Relaxed surfaces of AsIn8Ga16N23 (Pm)

Miller indices refer to the conventional cell with roughly a = 7.9 Å, b = 10.1 Å, c = 7.9 Å, beta = 94.1°. A slab's termination, or an adsorbate's site, needn't be the most stable one. Unless it was free, the lattice is the bulk crystal's, which may come from another functional.

A (010) slab (2 As, 32 Ga, 16 In and 46 N atoms), relaxed in r2SCAN with the first 48 atoms held:
96
Lattice="7.8636 0 0 -0.5597 7.8683 0 0 0 32.7484" pbc="T T F"
N 3.463 1.124 12.201
N 6.91 1.569 12.201
In 5.022 2.639 12.201
In 0.456 3.242 12.201
N 7.121 5.053 12.201
N 2.703 5.504 12.201
In 0.821 6.557 12.201
In 4.098 7.17 12.201
Ga 7.177 0.596 13.872
Ga 2.48 1.312 13.883
N 4.776 3.848 13.935
Ga 2.954 4.567 13.911
Ga 6.162 5.246 13.904
N 1.657 3.091 14.009
N 5.303 7.004 14.003
N 0.562 7.785 13.958
N 6.913 1.852 15.318
Ga 5.074 2.468 15.262
N 3.722 1.064 15.357
N 7.464 5.109 15.365
N 2.651 5.848 15.378
Ga 0.362 3.304 15.472
Ga 0.866 6.608 15.457
Ga 4.064 7.204 15.516
In 7.139 0.852 17.232
In 2.602 1.337 17.232
N 1.224 3.065 17.232
As 4.819 3.616 17.232
In 2.621 4.75 17.232
In 6.427 5.524 17.232
N 5.03 7.189 17.232
N 0.581 7.504 17.232
Ga 4.064 7.204 18.948
Ga 0.362 3.304 18.992
Ga 0.866 6.608 19.007
N 3.722 1.064 19.107
N 6.913 1.852 19.146
N 7.464 5.109 19.099
N 2.651 5.848 19.086
Ga 5.074 2.468 19.202
N 1.657 3.091 20.455
N 4.776 3.848 20.529
N 5.303 7.004 20.461
N 0.562 7.785 20.506
Ga 7.177 0.596 20.591
Ga 2.48 1.312 20.581
Ga 2.954 4.567 20.552
Ga 6.162 5.246 20.56
As 4.968 3.239 6.479
N 5.048 7.075 7.248
N 0.549 7.462 7.235
N 1.309 3.048 7.268
In 2.824 4.501 7.264
In 6.237 5.346 7.26
In 7.12 0.64 7.361
In 2.406 1.246 7.364
Ga 5.068 2.552 8.934
Ga 0.396 3.279 8.942
Ga 0.853 6.545 8.923
Ga 4.078 7.195 8.898
N 3.766 1.082 9.046
N 7.44 5.055 9.04
N 2.675 5.8 8.99
N 6.888 1.887 9.099
N 1.666 3.076 10.439
N 4.774 3.832 10.386
N 5.308 6.998 10.437
N 0.571 7.767 10.439
Ga 7.171 0.6 10.541
Ga 2.496 1.306 10.53
Ga 2.956 4.552 10.506
Ga 6.153 5.238 10.511
In 0.44 3.242 22.227
In 0.812 6.56 22.25
In 4.087 7.183 22.223
N 3.446 1.135 22.27
N 6.907 1.56 22.274
In 5.017 2.651 22.297
N 7.098 5.057 22.266
N 2.704 5.495 22.258
Ga 7.175 0.62 24.014
Ga 2.484 1.328 24.013
N 1.661 3.087 24.049
Ga 2.962 4.556 24.01
Ga 6.137 5.266 24.013
N 5.312 7.023 24.047
N 4.771 3.861 24.097
N 0.56 7.787 24.059
Ga 0.187 3.335 25.248
Ga 3.839 7.268 25.245
Ga 5.121 2.397 25.282
Ga 0.908 6.334 25.258
N 3.789 1.14 25.405
N 6.902 1.911 25.407
N 7.443 5.077 25.401
N 2.686 5.848 25.398

A (10-1) slab (2 As, 32 Ga, 16 In and 46 N atoms), relaxed in r2SCAN with the first 48 atoms held:
96
Lattice="10.062 0 0 0 10.7358 0 0 0 24.1099" pbc="T T F"
N 1.854 4.646 10.019
N 8.208 4.646 10.019
Ga 1.716 2.691 10.132
Ga 8.346 2.691 10.132
Ga 1.76 8.068 10.072
Ga 8.302 8.068 10.072
N 1.914 10.026 10.098
N 8.148 10.026 10.098
In 5.031 2.693 10.18
In 5.031 8.049 10.183
N 5.031 4.863 10.291
N 5.031 10.235 10.288
In 0 5.472 10.744
N 0 2.045 10.85
N 0 7.657 10.867
In 0 10.605 10.944
Ga 3.359 0.031 11.146
Ga 6.702 0.031 11.146
Ga 3.32 5.379 11.112
Ga 6.741 5.379 11.112
N 3.229 1.995 11.177
N 6.833 1.995 11.177
N 3.223 7.343 11.166
N 6.839 7.343 11.166
N 3.297 4.667 12.937
N 6.765 4.667 12.937
N 3.274 10.033 12.933
N 6.788 10.033 12.933
In 0 2.315 13.007
Ga 3.328 2.699 13.002
Ga 6.734 2.699 13.002
Ga 3.349 8.087 12.979
Ga 6.713 8.087 12.979
As 0 4.807 13.127
In 0 7.986 13.052
N 0 10.227 13.139
N 5.031 2.188 13.835
N 5.031 7.556 13.828
In 5.031 5.385 13.94
In 5.031 0.022 13.959
N 1.867 1.913 14.049
N 8.195 1.913 14.049
Ga 1.775 10.69 13.957
Ga 8.287 10.69 13.957
Ga 1.97 5.475 14.094
Ga 8.092 5.475 14.094
N 1.875 7.424 14.059
N 8.187 7.424 14.059
As 0 10.38 6.643
N 3.243 4.636 7.186
N 6.819 4.636 7.186
In 0 7.929 7.319
N 3.292 9.986 7.265
N 6.77 9.986 7.265
In 0 2.757 7.475
Ga 3.347 2.861 7.543
Ga 6.715 2.861 7.543
N 0 4.848 7.492
Ga 3.355 8.203 7.55
Ga 6.707 8.203 7.55
N 5.031 2.136 8.043
N 5.031 7.462 8.049
Ga 1.755 5.305 8.136
In 5.031 5.327 8.063
Ga 8.307 5.305 8.136
In 5.031 10.729 8.101
N 1.834 7.28 8.246
N 8.228 7.28 8.246
Ga 1.833 10.716 8.201
Ga 8.229 10.716 8.201
N 1.848 1.96 8.28
N 8.214 1.96 8.28
Ga 1.729 2.67 15.906
Ga 8.333 2.67 15.906
N 1.895 4.643 15.914
N 8.167 4.643 15.914
N 1.813 10.01 15.85
N 8.248 10.01 15.85
Ga 1.709 8.05 15.959
In 5.031 8.052 16.049
Ga 8.353 8.05 15.959
In 5.031 2.686 16.066
N 5.031 4.839 16.111
N 5.031 10.196 16.086
In 0 5.455 16.518
In 0 0.175 16.552
Ga 3.331 0.191 16.554
Ga 6.731 0.191 16.554
N 0 2.231 16.588
N 0 7.511 16.595
Ga 3.366 5.569 16.663
Ga 6.696 5.569 16.663
N 3.219 1.973 16.858
N 6.843 1.973 16.858
N 3.226 7.365 16.878
N 6.836 7.365 16.878

A (11-1) slab (3 As, 48 Ga, 24 In and 69 N atoms), relaxed in r2SCAN with the first 48 atoms held:
144
Lattice="10.7358 0 0 -5.3499 11.5956 0 0 0 28" pbc="T T F"
N 6.06 5.179 12.21
N 0.704 5.27 12.171
N 0.702 11.135 12.247
Ga 2.659 5.334 12.338
Ga 8.017 5.325 12.264
Ga -2.699 11.148 12.334
N -4.667 11.154 12.262
Ga 2.649 11.178 12.325
Ga 5.319 3.403 12.401
Ga -0.029 3.454 12.391
Ga 0.046 9.326 12.391
N 3.355 3.502 12.492
N 8.743 3.512 12.486
N -1.913 9.36 12.517
N 3.311 9.362 12.529
Ga 5.261 9.427 12.607
In -0.122 6.518 13.722
N -2.307 6.457 13.828
N 3.304 6.465 13.814
N 3.162 0.616 13.904
N 8.53 0.62 13.897
In 5.481 6.419 13.895
In -0.035 0.564 13.994
In 5.328 0.555 14.01
Ga 2.651 2.508 14.027
Ga 7.999 2.501 13.996
N 0.683 2.567 13.986
N 6.052 2.589 13.994
Ga 2.659 8.311 14.043
Ga -2.718 8.379 14.013
N 0.704 8.487 14.014
N 6.06 8.5 14.112
Ga -0.125 3.144 15.65
Ga 5.396 3.381 15.627
N 8.661 3.244 15.666
N 3.437 3.255 15.662
In 3.035 5.394 15.685
In 8.1 5.371 15.724
N -1.993 9.105 15.689
N 3.355 9.105 15.701
Ga -0.029 9.217 15.691
Ga 5.319 9.233 15.74
In -2.699 11.163 15.735
In 2.657 11.164 15.733
As 0.543 5.334 15.789
N 5.859 5.328 15.799
N -4.885 11.11 15.827
N 0.486 11.109 15.829
N 6.13 8.155 7.134
N 6.09 2.348 7.238
N 0.72 2.468 7.247
N 0.718 8.153 7.224
N 3.402 0.639 7.559
N 8.796 0.641 7.565
Ga 2.509 2.258 7.608
Ga 7.883 2.253 7.609
N -1.972 6.431 7.581
N 3.46 6.432 7.582
Ga -0.151 6.581 7.647
Ga 2.508 8.011 7.576
Ga -2.828 8.077 7.615
Ga 5.226 0.774 7.663
Ga -0.126 0.889 7.662
Ga 5.286 6.592 7.688
In 5.255 9.468 8.549
N -2.078 9.348 8.838
N 3.113 9.341 8.831
In 5.334 3.427 8.9
N 3.18 3.498 8.907
N 8.55 3.501 8.909
In 0.076 9.311 8.886
In -0.027 3.51 8.958
Ga 2.663 5.365 8.96
N 6.076 5.412 8.98
Ga 8.038 5.373 8.996
N 0.716 5.508 8.976
Ga -2.678 11.188 8.992
Ga 2.663 11.222 8.999
N -4.641 11.382 8.991
N 0.712 11.337 9.051
N 3.349 0.367 10.701
N 8.733 0.371 10.696
Ga -0.038 0.498 10.707
Ga 5.314 0.507 10.723
Ga 5.258 6.017 10.668
N -1.917 6.116 10.675
N 3.307 6.092 10.675
Ga 0.044 6.267 10.651
In -2.364 8.244 10.724
In 2.768 8.229 10.739
As 5.87 8.251 10.706
N 0.474 2.402 10.806
In 2.652 2.429 10.757
N 5.842 2.388 10.804
In 8.029 2.431 10.755
N 0.519 8.205 10.807
N 0.674 2.332 17.215
N 6.032 2.429 17.237
Ga 2.647 2.47 17.266
Ga 7.989 2.453 17.326
Ga -2.74 8.315 17.319
N 0.672 8.344 17.302
Ga 2.645 8.29 17.333
N 6.047 8.263 17.253
Ga -0.062 0.549 17.374
Ga 5.31 0.61 17.367
Ga 5.393 6.435 17.365
N 3.353 0.645 17.452
N 8.71 0.634 17.464
N -2.07 6.495 17.509
N 3.433 6.498 17.492
Ga -0.118 6.601 17.587
N 3.128 3.573 18.832
In -0.003 3.57 18.911
N 8.56 3.568 18.854
N -2.191 9.367 18.903
N 3.148 9.371 18.917
In 5.312 3.536 18.995
Ga 8.018 5.436 19.046
Ga 2.662 5.467 19.002
N 6.068 5.552 18.984
In 5.307 9.312 19.039
Ga -2.71 11.241 19.007
N -4.663 11.311 18.989
N 0.697 11.425 19.044
N 0.695 5.605 19.096
In -0.03 9.4 19.08
Ga 2.661 11.265 19.051
Ga -0.155 0.76 20.338
Ga 5.188 6.541 20.375
Ga 5.167 0.725 20.488
Ga -0.18 6.579 20.492
N 3.343 0.464 20.577
N 8.787 0.471 20.595
In 2.517 2.386 20.567
N -1.983 6.24 20.636
N 3.391 6.228 20.61
In -2.844 8.14 20.581
In 2.537 8.13 20.606
In 8.123 2.45 20.682
N 0.438 2.487 20.723
N 5.835 8.234 20.806
N 0.479 8.29 20.844
As 5.728 2.788 21.555

A (13-1) slab (4 As, 64 Ga, 32 In and 92 N atoms), relaxed in r2SCAN with the first 96 atoms held:
192
Lattice="10.7358 0 0 -5.3138 20.0045 0 0 0 24.383" pbc="T T F"
N 3.304 1.121 10.14
N 8.429 1.107 10.148
In -0.122 1.213 10.086
Ga 5.297 17.331 10.069
N -1.877 17.421 10.135
N 3.348 17.409 10.133
In 5.481 1.04 10.187
N 8.741 7.444 10.195
N 3.393 7.451 10.185
Ga 5.357 7.546 10.242
In 0.001 10.943 10.244
N -2.17 11.04 10.188
N 3.198 11.034 10.192
Ga 0.082 17.547 10.168
Ga 0.046 4.31 10.338
Ga -0.031 7.536 10.293
In 5.364 10.927 10.254
Ga 0.007 14.248 10.3
Ga 5.355 14.199 10.284
N 3.391 14.238 10.412
N -1.957 14.25 10.411
N 3.311 4.272 10.475
N 8.823 4.276 10.463
Ga 5.261 4.289 10.575
N 6.096 15.832 11.006
N 0.74 15.93 11.018
N 0.702 5.948 11.118
N 6.069 5.957 11.14
Ga -2.682 15.931 11.126
Ga 2.649 5.947 11.206
Ga 8.037 5.916 11.199
Ga -2.701 12.62 11.214
Ga 2.687 12.611 11.245
N 0.719 12.682 11.238
Ga 2.695 15.902 11.194
In 2.786 19.223 11.247
In -2.279 19.262 11.224
Ga 2.659 2.605 11.261
Ga 8.017 2.678 11.269
N 0.704 2.772 11.324
N 0.501 9.118 11.306
N 5.872 9.116 11.308
In 2.687 9.209 11.253
In 8.043 9.212 11.252
N 6.088 12.697 11.257
N 0.545 19.148 11.291
As -4.77 19.158 11.285
N 6.06 2.734 11.415
Ga -0.089 12.35 12.968
N -2.038 12.428 13.032
N 3.473 12.44 13.034
N -2.271 16.13 13.047
N 3.341 16.144 13.038
In -0.086 16.236 12.985
N 3.355 2.463 13.094
N 8.743 2.469 13.084
Ga -0.029 2.565 13.141
In 5.351 5.962 13.143
N 3.18 6.059 13.087
N 8.548 6.052 13.091
Ga 5.432 12.566 13.067
In 5.517 16.063 13.086
Ga 5.319 2.555 13.192
In -0.022 5.946 13.153
Ga -0.031 9.218 13.183
Ga 5.357 9.267 13.199
Ga 0.082 19.333 13.237
N -1.995 9.257 13.311
N 3.393 9.269 13.31
N -1.877 19.299 13.362
N 3.348 19.295 13.374
Ga 5.297 19.312 13.474
N 0.71 10.851 13.905
N 6.09 10.949 13.917
N 0.683 0.976 14.039
N 6.052 0.967 14.017
Ga 2.668 10.95 14.025
Ga 2.651 0.935 14.098
Ga 7.999 0.966 14.105
Ga 2.649 7.638 14.113
Ga 8.037 7.63 14.143
N 6.069 7.701 14.137
Ga -2.691 10.921 14.093
In -2.6 14.242 14.146
In 3.071 14.281 14.123
N 0.486 4.135 14.207
N 5.851 4.137 14.205
In 2.657 4.231 14.151
In 8.037 4.228 14.152
N 0.702 7.716 14.155
As 0.579 14.177 14.183
N 5.895 14.166 14.189
Ga 2.695 17.628 14.16
Ga -2.682 17.702 14.168
N 0.74 17.795 14.222
N -4.64 17.757 14.314
In 4.867 6.31 7.228
N 3.253 2.376 7.26
N 8.972 6.128 7.307
In 5.246 15.909 7.35
N -2.178 16.014 7.296
N 3.189 16.023 7.285
Ga 5.062 2.266 7.351
N 8.896 2.45 7.356
In 0.32 6.041 7.417
N 2.769 6.1 7.357
N -1.947 12.456 7.38
N 3.409 12.456 7.374
Ga -0.036 2.5 7.546
In -0.131 15.933 7.485
N -1.974 9.266 7.608
N 3.466 9.264 7.629
N -1.92 19.212 7.622
N 3.468 19.252 7.623
Ga -0.16 12.515 7.672
Ga 5.196 12.511 7.662
Ga -0.112 19.211 7.711
Ga -0.172 9.313 7.764
Ga 5.282 9.321 7.77
Ga 5.275 19.246 7.751
N 6.097 0.837 8.039
N 0.757 0.872 8.097
Ga 8.074 0.93 8.135
As 5.954 4.247 8.141
N 0.756 10.927 8.145
Ga 2.688 0.848 8.235
In 8.469 4.324 8.218
Ga -2.646 10.915 8.227
Ga 2.715 10.917 8.222
N 6.133 10.947 8.171
Ga 2.738 17.614 8.241
In 2.772 4.139 8.329
Ga 8.169 7.579 8.25
N 6.107 7.711 8.344
In -2.662 14.206 8.281
In 2.715 14.219 8.285
N -4.614 17.618 8.27
Ga -2.637 17.585 8.274
N 0.782 17.672 8.32
N 0.602 4.089 8.421
Ga 2.635 7.753 8.407
N 0.564 14.124 8.379
N 5.916 14.123 8.35
N 0.734 7.853 8.521
N 3.186 11.104 15.942
N 3.196 1.068 16.031
N 8.577 1.075 16.03
N -1.936 7.473 15.97
N 3.4 7.48 15.956
Ga 5.387 7.497 16.029
Ga 0.036 7.563 16.028
In 5.372 11.026 16.046
N -2.09 11.1 15.974
In 0.072 11.064 16.039
N -1.917 17.481 16.012
N 3.431 17.47 16.018
In 5.349 0.973 16.139
Ga 0.052 17.566 16.123
In -0.005 1.023 16.179
Ga 0.019 4.293 16.176
N 3.419 4.278 16.233
Ga 5.381 4.253 16.156
N 8.794 4.27 16.241
Ga 5.446 14.328 16.214
Ga 5.399 17.57 16.167
N 3.488 14.309 16.304
N -1.943 14.296 16.354
Ga 2.538 5.92 16.627
Ga 7.92 5.917 16.627
Ga 0.005 14.329 16.554
Ga 2.494 2.692 16.74
Ga 7.854 2.689 16.738
N 6.114 5.892 16.7
N 0.731 5.955 16.746
Ga -2.856 12.675 16.735
Ga 2.523 12.722 16.722
Ga -2.817 15.94 16.691
Ga 2.555 15.916 16.699
In 2.532 9.249 16.859
N 6.119 15.968 16.851
In -2.809 19.227 16.891
In 2.56 19.23 16.873
N 6.067 2.727 17.031
N 0.449 9.18 16.97
In 8.186 9.259 17.004
N 6.097 12.754 16.983
N 0.759 16.008 16.984
N 0.714 2.775 17.07
N -4.861 19.173 17.095
N 0.514 19.154 17.073
N 0.76 12.709 17.192
As 5.746 9.138 17.814
